Relaxed crystal structures

Mn2Fe3Ga3 (C2/m), relaxed in r2SCAN:
{"group": "C2/m", "cell": {"a": 5.537, "b": 8.687, "c": 5.136, "beta": 122.03}, "sites": [["Mn", "2a", 0, 0, 0], ["Mn", "2c", 0, 0, 0.5], ["Fe", "2b", 0, 0.5, 0], ["Fe", "4f", 0.25, 0.25, 0.5], ["Ga", "2d", 0, 0.5, 0.5], ["Ga", "4e", 0.25, 0.25, 0]]}

Mn4Fe3Al (P4mm), relaxed in r2SCAN:
{"group": "P4mm", "cell": {"a": 3.049, "c": 11.26}, "sites": [["Fe", "1a", 0, 0, 0], ["Al", "1b", 0.5, 0.5, 0.1159], ["Fe", "1a", 0, 0, 0.2405], ["Fe", "1b", 0.5, 0.5, 0.35], ["Mn", "1a", 0, 0, 0.4789], ["Mn", "1b", 0.5, 0.5, 0.6082], ["Mn", "1a", 0, 0, 0.7452], ["Mn", "1b", 0.5, 0.5, 0.8742]]}

Mn3Fe3Cu2 (Pmmm), relaxed in r2SCAN:
{"group": "Pmmm", "cell": {"a": 3.557, "b": 3.747, "c": 7.544}, "sites": [["Mn", "1a", 0, 0, 0], ["Mn", "2r", 0, 0.5, 0.2466], ["Fe", "1c", 0, 0, 0.5], ["Fe", "1f", 0.5, 0.5, 0], ["Fe", "1h", 0.5, 0.5, 0.5], ["Cu", "2s", 0.5, 0, 0.2499]]}
